Relaxed structures from a DFT study of Cl substituting for Ti at the metastable form of the coincidence interface of C54 TiSi2(001) with N-terminated TiN(111)

They can include metastable forms and reference structures, such as a clean host or a free molecule. Learned potentials proposed many of the starting structures, and made any amorphous part.

A slab (ClN76Si80Ti96, net moment 1.4 μB), relaxed in r2SCAN with the first 59 atoms held:
253
Lattice="11.873 4.1324 0 2.3153 12.3972 0 0 0 33.23" pbc="T T F"
Ti 6.681 12.847 12.448
Ti 1.513 0.639 12.522
Ti 5.979 2.877 12.541
Ti 7.616 5.262 12.514
Ti 4.733 5.464 12.549
Ti 12.098 7.407 12.549
Ti 9.21 7.651 12.517
Ti 6.356 7.856 12.505
Ti 3.435 8.077 12.505
Ti 7.928 10.238 12.548
Ti 5.11 10.427 12.481
Ti 3.102 3.053 12.57
Ti 10.534 5.026 12.566
Ti 1.791 5.681 12.616
Ti 10.799 10.035 12.579
Ti 2.23 10.663 12.608
Ti 12.423 12.433 12.615
Ti 9.538 12.677 12.582
Ti 11.206 15.053 12.567
N 4.486 2.087 13.59
N 1.609 2.26 13.645
N 10.602 6.675 13.614
N 7.726 6.929 13.596
N 1.984 7.333 13.628
N 6.113 4.529 13.705
N 6.452 9.472 13.668
N 5.291 12.108 13.702
N 9.004 4.4 13.827
N 9.258 9.31 13.815
N 3.703 9.65 13.781
N 10.833 11.763 13.75
N 7.948 11.984 13.769
N 2.391 12.278 13.806
N 9.711 14.342 13.759
N 12.093 9.033 13.856
N 12.606 14.183 13.867
N 3.217 4.712 14.22
N 4.814 7.095 14.188
Si 4.128 8.533 15.147
Ti 4.155 11.219 15.131
Si 6.618 12.36 15.052
Ti 9.077 11.016 15.167
Si 8.97 5.514 15.3
Ti 6.744 7.011 15.324
Ti 11.276 15.274 15.314
Si 1.839 1.852 15.378
Ti 4.311 2.91 15.352
Si 6.627 4.293 15.409
Si 4.253 5.746 15.351
Ti 11.431 7.12 15.373
Si 9.136 8.355 15.383
Si 6.536 9.832 15.397
Si 11.361 12.067 15.446
Si 13.204 13.62 15.448
Si 9.004 14.188 15.393
Si 11.645 4.557 15.455
Ti 1.834 7.019 15.526
Si 11.561 9.672 15.485
Si 1.997 4.238 15.583
N 4.492 2.131 6.512
N 1.606 2.35 6.52
N 8.991 4.295 6.523
N 6.107 4.516 6.523
N 3.222 4.738 6.53
N 10.604 6.695 6.522
N 7.722 6.906 6.512
N 4.834 7.121 6.518
N 1.954 7.342 6.543
N 12.217 9.093 6.538
N 9.342 9.304 6.518
N 6.456 9.517 6.503
N 3.566 9.732 6.517
N 10.96 11.694 6.539
N 8.079 11.915 6.509
N 5.188 12.133 6.5
N 2.307 12.348 6.519
N 12.568 14.083 6.536
N 9.697 14.304 6.526
Ti 2.987 1.401 7.331
Ti 11.981 5.747 7.349
Ti 9.1 5.964 7.343
Ti 6.218 6.186 7.342
Ti 7.836 8.576 7.332
Ti 4.951 8.792 7.333
Ti 9.45 10.969 7.347
Ti 6.569 11.188 7.318
Ti 3.688 11.401 7.332
Ti 8.185 13.583 7.337
Ti 7.484 3.576 7.351
Ti 4.6 3.794 7.351
Ti 1.721 4.011 7.361
Ti 3.334 6.402 7.363
Ti 10.717 8.356 7.354
Ti 2.071 9.008 7.37
Ti 12.33 10.752 7.383
Ti 11.067 13.358 7.368
Ti 12.682 15.75 7.355
N 1.493 0.676 8.874
N 5.998 2.849 8.875
N 3.105 3.077 8.881
N 10.495 5.024 8.887
N 7.621 5.236 8.879
N 4.72 5.457 8.894
N 1.838 5.677 8.906
N 12.101 7.426 8.886
N 9.222 7.636 8.881
N 6.335 7.842 8.867
N 3.453 8.063 8.886
N 10.834 10.031 8.911
N 7.962 10.245 8.868
N 5.069 10.464 8.858
N 2.19 10.673 8.89
N 12.447 12.419 8.912
N 9.579 12.639 8.891
N 6.693 12.862 8.865
N 11.199 15.027 8.9
Ti 4.495 2.158 10.02
Ti 1.605 2.348 10.042
Ti 9 4.295 10.035
Ti 10.61 6.686 10.038
Ti 7.711 6.892 10.024
Ti 4.83 7.115 10.023
Ti 9.339 9.3 10.03
Ti 6.451 9.513 10.017
Ti 3.571 9.724 10.036
Ti 8.079 11.912 10.008
Ti 5.183 12.124 9.986
Ti 9.697 14.315 10.037
Ti 6.108 4.52 10.07
Ti 3.227 4.74 10.069
Ti 1.955 7.326 10.096
Ti 12.222 9.088 10.064
Ti 10.96 11.697 10.091
Ti 2.311 12.333 10.059
Ti 12.584 14.076 10.069
N 6.578 11.177 11.228
N 2.992 1.411 11.26
N 7.504 3.575 11.299
N 4.599 3.806 11.309
N 1.727 4.014 11.32
N 12.001 5.738 11.29
N 9.12 5.966 11.294
N 6.207 6.178 11.291
N 3.331 6.391 11.328
N 10.719 8.375 11.299
N 7.827 8.576 11.267
N 4.96 8.772 11.255
N 2.068 9.005 11.328
N 9.433 10.984 11.323
N 3.706 11.385 11.295
N 11.064 13.375 11.332
N 8.193 13.595 11.264
N 12.707 15.745 11.328
N 12.322 10.753 11.353
Ti 3.027 9.069 17.388
Ti 7.818 9.078 17.437
Si 7.786 11.809 17.416
Ti 10.166 13.195 17.43
Ti 5.477 13.251 17.38
Si 7.791 3.541 17.536
Ti 5.461 4.996 17.477
Ti 10.217 4.957 17.466
Si 7.915 6.38 17.548
Si 5.429 7.721 17.491
Si 10.209 10.434 17.54
Si 5.455 10.577 17.476
Si 3.005 11.787 17.472
Si 12.573 14.675 17.522
Si 5.499 2.245 17.574
Si 0.786 2.27 17.621
Si 3.121 3.594 17.594
Si 3.15 6.335 17.557
Si 10.186 7.665 17.588
Ti 12.631 9.09 17.649
Si 12.508 11.757 17.698
Si 3.111 2.192 19.638
Si 5.432 3.588 19.645
Si 10.175 3.581 19.646
Si 5.51 6.385 19.629
Si 3.05 7.727 19.626
Si 7.822 7.705 19.638
Ti 5.455 9.116 19.603
Si 3.118 10.471 19.602
Si 7.858 10.496 19.596
Si 5.397 11.852 19.595
Ti 7.812 13.202 19.636
Si 10.229 14.588 19.625
Ti 0.722 0.794 19.663
Si 0.689 3.546 19.736
Ti 3.093 4.982 19.695
Ti 7.842 4.95 19.66
Si 10.255 6.332 19.666
Ti 10.22 9.092 19.7
Si 10.149 11.821 19.653
Ti 12.562 13.246 19.679
Si 12.624 10.482 19.767
Si 4.266 1.509 21.746
Ti 6.683 2.89 21.734
Si 4.23 9.786 21.745
Ti 13.764 15.302 21.735
Ti 1.936 2.911 21.826
Si 9.07 4.245 21.769
Si 4.318 4.279 21.791
Si 6.614 5.624 21.79
Si 11.4 5.646 21.821
Ti 4.269 7.023 21.764
Ti 9.033 7.025 21.791
Si 1.937 8.408 21.8
Si 6.692 8.416 21.757
Si 8.965 9.815 21.796
Ti 6.621 11.155 21.752
Ti 11.363 11.159 21.831
Si 4.293 12.529 21.787
Si 9.035 12.567 21.837
Si 11.354 13.862 21.84
Si 1.882 5.62 21.882
Si 11.405 8.44 21.864
Si 4.488 8.432 23.831
Si 13.671 13.967 23.809
Si 1.887 1.483 23.862
Ti 4.243 2.861 23.913
Si 6.638 4.245 23.872
Si 11.39 4.232 23.933
Si 4.312 5.637 23.874
Si 8.947 5.559 23.88
Si 8.784 8.495 23.869
Si 6.638 9.71 23.941
Si 6.703 12.643 23.931
Si 8.823 14.008 23.927
Ti 6.632 6.989 23.979
Ti 11.252 7.047 23.998
Ti 1.985 7.079 24.019
Si 11.61 9.73 23.973
Ti 4.331 11.13 24.007
Si 11.561 12.407 24.017
Ti 11.361 15.247 23.963
Si 1.796 4.234 24.104
Ti 9.013 11.157 24.052
Si 3.257 9.124 25.736
Si 10.08 9.257 25.693
Si 10.131 13.207 25.65
Si 6.769 11.172 25.785
Si 0.671 1.905 25.911
Si 2.973 5.733 25.938
Si 9.082 7.122 25.863
Ti 5.518 4.792 25.983
Ti 10.016 4.775 25.997
Si 4.92 7.303 25.997
Ti 5.235 13.128 25.992
Ti 12.633 13.749 26.004
Si 3.037 3.349 26.109
Si 2.769 11.719 26.069
Cl 7.588 4.321 27.222

A slab (N76Si80Ti97, net moment 0.7 μB), relaxed in r2SCAN with the first 59 atoms held:
253
Lattice="11.873 4.1324 0 2.3153 12.3972 0 0 0 33.23" pbc="T T F"
Ti 6.681 12.847 12.448
Ti 1.513 0.639 12.522
Ti 5.979 2.877 12.541
Ti 7.616 5.262 12.514
Ti 4.733 5.464 12.549
Ti 12.098 7.407 12.549
Ti 9.21 7.651 12.517
Ti 6.356 7.856 12.505
Ti 3.435 8.077 12.505
Ti 7.928 10.238 12.548
Ti 5.11 10.427 12.481
Ti 3.102 3.053 12.57
Ti 10.534 5.026 12.566
Ti 1.791 5.681 12.616
Ti 10.799 10.035 12.579
Ti 2.23 10.663 12.608
Ti 12.423 12.433 12.615
Ti 9.538 12.677 12.582
Ti 11.206 15.053 12.567
N 4.486 2.087 13.59
N 1.609 2.26 13.645
N 10.602 6.675 13.614
N 7.726 6.929 13.596
N 1.984 7.333 13.628
N 6.113 4.529 13.705
N 6.452 9.472 13.668
N 5.291 12.108 13.702
N 9.004 4.4 13.827
N 9.258 9.31 13.815
N 3.703 9.65 13.781
N 10.833 11.763 13.75
N 7.948 11.984 13.769
N 2.391 12.278 13.806
N 9.711 14.342 13.759
N 12.093 9.033 13.856
N 12.606 14.183 13.867
N 3.217 4.712 14.22
N 4.814 7.095 14.188
Si 4.128 8.533 15.147
Ti 4.155 11.219 15.131
Si 6.618 12.36 15.052
Ti 9.077 11.016 15.167
Si 8.97 5.514 15.3
Ti 6.744 7.011 15.324
Ti 11.276 15.274 15.314
Si 1.839 1.852 15.378
Ti 4.311 2.91 15.352
Si 6.627 4.293 15.409
Si 4.253 5.746 15.351
Ti 11.431 7.12 15.373
Si 9.136 8.355 15.383
Si 6.536 9.832 15.397
Si 11.361 12.067 15.446
Si 13.204 13.62 15.448
Si 9.004 14.188 15.393
Si 11.645 4.557 15.455
Ti 1.834 7.019 15.526
Si 11.561 9.672 15.485
Si 1.997 4.238 15.583
N 4.492 2.131 6.512
N 1.606 2.35 6.52
N 8.991 4.295 6.523
N 6.107 4.516 6.523
N 3.222 4.738 6.53
N 10.604 6.695 6.522
N 7.723 6.906 6.512
N 4.834 7.121 6.518
N 1.954 7.342 6.543
N 12.217 9.093 6.538
N 9.342 9.304 6.518
N 6.456 9.517 6.503
N 3.566 9.732 6.517
N 10.96 11.694 6.539
N 8.079 11.915 6.509
N 5.188 12.133 6.5
N 2.307 12.348 6.519
N 12.568 14.083 6.536
N 9.697 14.304 6.526
Ti 2.987 1.401 7.331
Ti 11.981 5.747 7.349
Ti 9.1 5.964 7.343
Ti 6.218 6.186 7.342
Ti 7.836 8.576 7.332
Ti 4.951 8.792 7.333
Ti 9.45 10.969 7.347
Ti 6.569 11.188 7.317
Ti 3.688 11.401 7.332
Ti 8.185 13.583 7.337
Ti 7.484 3.575 7.351
Ti 4.6 3.794 7.351
Ti 1.721 4.011 7.361
Ti 3.334 6.402 7.363
Ti 10.717 8.356 7.354
Ti 2.071 9.008 7.37
Ti 12.33 10.752 7.383
Ti 11.067 13.358 7.368
Ti 12.682 15.75 7.355
N 1.493 0.676 8.874
N 5.998 2.849 8.875
N 3.105 3.077 8.881
N 10.494 5.024 8.887
N 7.621 5.236 8.879
N 4.72 5.457 8.894
N 1.838 5.677 8.906
N 12.101 7.426 8.886
N 9.222 7.636 8.881
N 6.335 7.842 8.867
N 3.453 8.063 8.886
N 10.834 10.031 8.911
N 7.962 10.245 8.868
N 5.07 10.464 8.858
N 2.19 10.673 8.89
N 12.447 12.419 8.912
N 9.579 12.639 8.891
N 6.693 12.863 8.865
N 11.199 15.027 8.9
Ti 4.495 2.157 10.019
Ti 1.605 2.348 10.042
Ti 9 4.295 10.035
Ti 10.61 6.686 10.038
Ti 7.711 6.892 10.024
Ti 4.83 7.115 10.023
Ti 9.339 9.3 10.03
Ti 6.451 9.513 10.017
Ti 3.571 9.724 10.036
Ti 8.079 11.912 10.007
Ti 5.183 12.124 9.986
Ti 9.697 14.315 10.037
Ti 6.108 4.52 10.07
Ti 3.227 4.74 10.069
Ti 1.955 7.326 10.096
Ti 12.222 9.089 10.064
Ti 10.96 11.697 10.091
Ti 2.311 12.333 10.059
Ti 12.584 14.076 10.069
N 6.578 11.177 11.228
N 2.993 1.411 11.26
N 7.504 3.576 11.299
N 4.599 3.806 11.309
N 1.727 4.014 11.32
N 12.001 5.738 11.29
N 9.12 5.966 11.294
N 6.207 6.178 11.291
N 3.331 6.391 11.327
N 10.719 8.375 11.298
N 7.827 8.576 11.267
N 4.96 8.772 11.256
N 2.069 9.005 11.328
N 9.433 10.984 11.323
N 3.706 11.385 11.295
N 11.064 13.375 11.332
N 8.193 13.594 11.264
N 12.707 15.745 11.327
N 12.322 10.753 11.353
Ti 3.026 9.064 17.381
Ti 7.819 9.076 17.438
Si 7.788 11.807 17.417
Ti 10.166 13.195 17.437
Ti 5.479 13.25 17.375
Si 7.791 3.545 17.543
Ti 5.462 4.995 17.48
Ti 10.217 4.96 17.462
Si 5.429 7.713 17.495
Si 10.211 10.433 17.544
Si 5.453 10.573 17.472
Si 3.007 11.784 17.463
Si 12.568 14.674 17.519
Si 5.5 2.246 17.576
Si 0.786 2.277 17.615
Si 3.123 3.596 17.593
Si 3.152 6.334 17.556
Si 7.918 6.378 17.553
Si 10.185 7.67 17.588
Ti 12.631 9.094 17.65
Si 12.507 11.758 17.7
Ti 0.721 0.791 19.643
Si 3.11 2.187 19.631
Si 10.166 3.587 19.635
Si 5.525 6.378 19.648
Si 3.049 7.725 19.617
Si 7.82 7.701 19.647
Ti 5.46 9.108 19.602
Si 3.126 10.464 19.579
Si 7.861 10.494 19.599
Si 5.406 11.85 19.587
Ti 7.815 13.199 19.638
Si 10.225 14.589 19.638
Si 0.682 3.548 19.733
Si 5.437 3.584 19.652
Ti 3.091 4.984 19.695
Ti 7.837 4.953 19.677
Si 10.252 6.335 19.665
Ti 10.217 9.088 19.707
Si 10.15 11.817 19.663
Ti 12.559 13.252 19.677
Si 12.61 10.487 19.775
Si 4.277 1.517 21.741
Si 4.227 9.768 21.725
Ti 13.773 15.294 21.691
Ti 1.941 2.915 21.819
Ti 6.682 2.894 21.754
Si 9.071 4.238 21.777
Si 4.321 4.287 21.783
Si 11.408 5.638 21.796
Ti 4.26 7.031 21.758
Ti 9.039 7.025 21.802
Si 1.933 8.415 21.784
Si 6.696 8.399 21.773
Si 8.955 9.81 21.803
Ti 6.615 11.144 21.751
Si 4.287 12.53 21.75
Si 9.028 12.563 21.846
Si 11.348 13.879 21.848
Si 1.877 5.626 21.874
Si 6.626 5.602 21.857
Si 11.404 8.44 21.875
Ti 11.356 11.164 21.869
Si 1.92 1.474 23.847
Si 4.513 8.437 23.829
Si 13.642 13.973 23.777
Ti 4.243 2.866 23.902
Si 11.47 4.167 23.852
Si 9.01 5.549 23.893
Si 4.267 5.673 23.855
Si 8.787 8.497 23.865
Ti 4.39 11.121 23.942
Si 6.714 12.631 23.911
Si 8.813 13.981 23.919
Si 6.629 4.168 23.989
Ti 11.246 7.029 24
Ti 1.931 7.103 23.996
Si 6.655 9.707 23.953
Si 11.552 9.72 24.007
Ti 11.348 15.304 23.98
Si 1.743 4.223 24.083
Ti 6.655 6.949 24.066
Ti 9.02 11.151 24.076
Si 11.53 12.477 24.064
Si 3.214 9.137 25.698
Si 10.038 9.221 25.744
Si 10.116 13.323 25.712
Si 6.828 11.185 25.793
Si 0.847 2.123 25.9
Si 2.843 5.822 25.918
Si 8.994 7.05 25.86
Ti 5.192 4.785 25.969
Ti 10.428 4.876 25.96
Si 4.897 7.326 26.035
Si 2.957 11.659 26.006
Ti 5.276 13.132 25.968
Ti 12.606 14 26.005
Si 2.943 3.392 26.07
Ti 7.91 4.707 26.071

A slab (ClN76Si80Ti96), relaxed in r2SCAN with the first 59 atoms held:
253
Lattice="11.873 4.1324 0 2.3153 12.3972 0 0 0 33.23" pbc="T T F"
Ti 6.681 12.847 12.448
Ti 1.513 0.639 12.522
Ti 5.979 2.877 12.541
Ti 7.616 5.262 12.514
Ti 4.733 5.464 12.549
Ti 12.098 7.407 12.549
Ti 9.21 7.651 12.517
Ti 6.356 7.856 12.505
Ti 3.435 8.077 12.505
Ti 7.928 10.238 12.548
Ti 5.11 10.427 12.481
Ti 3.102 3.053 12.57
Ti 10.534 5.026 12.566
Ti 1.791 5.681 12.616
Ti 10.799 10.035 12.579
Ti 2.23 10.663 12.608
Ti 12.423 12.433 12.615
Ti 9.538 12.677 12.582
Ti 11.206 15.053 12.567
N 4.486 2.087 13.59
N 1.609 2.26 13.645
N 10.602 6.675 13.614
N 7.726 6.929 13.596
N 1.984 7.333 13.628
N 6.113 4.529 13.705
N 6.452 9.472 13.668
N 5.291 12.108 13.702
N 9.004 4.4 13.827
N 9.258 9.31 13.815
N 3.703 9.65 13.781
N 10.833 11.763 13.75
N 7.948 11.984 13.769
N 2.391 12.278 13.806
N 9.711 14.342 13.759
N 12.093 9.033 13.856
N 12.606 14.183 13.867
N 3.217 4.712 14.22
N 4.814 7.095 14.188
Si 4.128 8.533 15.147
Ti 4.155 11.219 15.131
Si 6.618 12.36 15.052
Ti 9.077 11.016 15.167
Si 8.97 5.514 15.3
Ti 6.744 7.011 15.324
Ti 11.276 15.274 15.314
Si 1.839 1.852 15.378
Ti 4.311 2.91 15.352
Si 6.627 4.293 15.409
Si 4.253 5.746 15.351
Ti 11.431 7.12 15.373
Si 9.136 8.355 15.383
Si 6.536 9.832 15.397
Si 11.361 12.067 15.446
Si 13.204 13.62 15.448
Si 9.004 14.188 15.393
Si 11.645 4.557 15.455
Ti 1.834 7.019 15.526
Si 11.561 9.672 15.485
Si 1.997 4.238 15.583
N 4.492 2.131 6.512
N 1.606 2.349 6.519
N 8.991 4.295 6.523
N 6.106 4.515 6.523
N 3.222 4.738 6.53
N 10.604 6.694 6.522
N 7.722 6.906 6.512
N 4.834 7.12 6.518
N 1.953 7.342 6.542
N 12.217 9.093 6.538
N 9.342 9.304 6.518
N 6.455 9.516 6.503
N 3.565 9.731 6.517
N 10.96 11.694 6.539
N 8.079 11.914 6.509
N 5.188 12.133 6.5
N 2.306 12.348 6.519
N 12.568 14.082 6.536
N 9.697 14.303 6.526
Ti 2.987 1.401 7.331
Ti 11.981 5.747 7.349
Ti 9.1 5.963 7.343
Ti 6.218 6.186 7.342
Ti 7.836 8.575 7.332
Ti 4.951 8.792 7.333
Ti 9.45 10.969 7.347
Ti 6.569 11.187 7.317
Ti 3.688 11.4 7.332
Ti 8.185 13.583 7.337
Ti 7.483 3.575 7.351
Ti 4.6 3.794 7.351
Ti 1.72 4.01 7.361
Ti 3.333 6.402 7.363
Ti 10.716 8.356 7.354
Ti 2.071 9.007 7.37
Ti 12.329 10.751 7.383
Ti 11.067 13.358 7.368
Ti 12.682 15.749 7.355
N 1.493 0.676 8.874
N 5.997 2.849 8.876
N 3.105 3.077 8.881
N 10.494 5.024 8.886
N 7.62 5.236 8.879
N 4.72 5.457 8.894
N 1.838 5.676 8.906
N 12.101 7.426 8.886
N 9.222 7.636 8.881
N 6.334 7.841 8.867
N 3.452 8.062 8.886
N 10.834 10.031 8.91
N 7.962 10.245 8.867
N 5.069 10.464 8.857
N 2.19 10.672 8.89
N 12.447 12.419 8.912
N 9.579 12.638 8.891
N 6.692 12.862 8.865
N 11.199 15.027 8.9
Ti 4.495 2.157 10.019
Ti 1.605 2.348 10.042
Ti 9 4.295 10.035
Ti 10.609 6.686 10.038
Ti 7.711 6.892 10.024
Ti 4.83 7.116 10.024
Ti 9.339 9.3 10.03
Ti 6.451 9.513 10.017
Ti 3.571 9.724 10.036
Ti 8.079 11.912 10.008
Ti 5.183 12.124 9.986
Ti 9.697 14.315 10.037
Ti 6.108 4.52 10.07
Ti 3.227 4.74 10.069
Ti 1.955 7.325 10.096
Ti 12.222 9.088 10.064
Ti 10.96 11.697 10.091
Ti 2.311 12.332 10.059
Ti 12.584 14.076 10.069
N 6.578 11.177 11.229
N 2.992 1.411 11.26
N 7.504 3.576 11.299
N 4.599 3.806 11.309
N 1.727 4.014 11.32
N 12.001 5.738 11.29
N 9.12 5.966 11.294
N 6.206 6.177 11.291
N 3.331 6.391 11.328
N 10.718 8.375 11.299
N 7.827 8.576 11.268
N 4.96 8.772 11.255
N 2.068 9.005 11.328
N 9.433 10.983 11.323
N 3.706 11.385 11.295
N 11.063 13.375 11.332
N 8.192 13.595 11.264
N 12.706 15.745 11.328
N 12.322 10.753 11.353
Ti 3.027 9.074 17.387
Ti 7.82 9.076 17.432
Si 7.785 11.81 17.416
Ti 10.168 13.198 17.43
Ti 5.479 13.251 17.377
Si 7.788 3.545 17.539
Ti 5.462 4.992 17.475
Ti 10.214 4.955 17.468
Si 7.915 6.371 17.548
Si 5.427 7.726 17.486
Si 10.21 10.434 17.538
Si 5.457 10.583 17.477
Si 3.004 11.794 17.482
Si 12.576 14.679 17.529
Si 5.509 2.24 17.572
Si 0.784 2.259 17.621
Si 3.12 3.591 17.59
Si 3.153 6.339 17.555
Si 10.184 7.661 17.588
Ti 12.631 9.092 17.646
Si 12.512 11.77 17.696
Si 3.129 2.187 19.635
Si 5.447 3.574 19.642
Si 5.522 6.378 19.61
Si 3.024 7.742 19.617
Si 7.829 7.704 19.626
Ti 5.447 9.12 19.607
Si 3.111 10.48 19.611
Si 7.873 10.492 19.589
Si 10.147 11.82 19.647
Si 5.388 11.856 19.598
Ti 7.809 13.202 19.643
Si 10.217 14.596 19.627
Ti 0.728 0.796 19.684
Si 0.687 3.547 19.724
Si 10.172 3.583 19.663
Ti 3.102 4.978 19.688
Ti 7.849 4.952 19.671
Si 10.267 6.33 19.672
Ti 10.212 9.084 19.702
Ti 12.554 13.255 19.689
Si 12.594 10.487 19.753
Ti 4.262 7.024 21.698
Si 6.686 8.403 21.719
Ti 6.632 11.153 21.724
Si 4.273 1.531 21.764
Ti 1.925 2.889 21.79
Ti 6.678 2.898 21.754
Si 4.314 4.251 21.795
Si 9.067 4.253 21.806
Si 6.623 5.648 21.789
Si 1.884 5.658 21.83
Ti 9.05 7.053 21.784
Si 1.937 8.45 21.826
Si 4.25 9.811 21.775
Si 8.968 9.789 21.816
Ti 11.357 11.168 21.835
Si 4.28 12.531 21.839
Si 9.063 12.567 21.817
Si 11.308 13.901 21.845
Ti 13.761 15.291 21.751
Si 11.402 5.615 21.861
Si 11.403 8.417 21.858
Si 4.314 8.367 23.738
Si 4.31 5.67 23.784
Si 9.157 5.654 23.841
Si 6.788 9.715 23.823
Si 6.662 12.534 23.832
Si 2.018 1.538 23.886
Si 11.367 4.151 23.945
Si 1.762 4.316 23.86
Si 6.567 4.255 23.914
Si 8.909 8.433 23.945
Si 11.562 9.74 23.938
Si 8.782 13.953 23.947
Si 13.652 13.986 23.942
Ti 4.256 2.946 24.022
Ti 2.001 7.049 24.019
Ti 6.655 7.036 23.954
Ti 4.299 11.136 24.048
Si 11.62 12.588 23.95
Ti 11.28 15.302 24.036
Ti 11.394 7.001 24.058
Ti 8.996 11.163 24.074
Si 10.187 13.175 25.644
Si 2.933 4.948 25.709
Si 3.096 8.96 25.668
Si 0.809 0.849 25.751
Si 7.803 5.312 25.759
Si 5.571 8.807 25.763
Si 10.131 9.41 25.77
Si 6.621 11 25.86
Ti 5.38 5.402 25.958
Si 9.592 7.174 26.047
Ti 5.661 13.327 25.972
Ti 6.691 2.96 26.147
Ti 10.199 4.777 26.182
Si 4.246 3.21 26.715
Cl 10.14 3.747 28.172
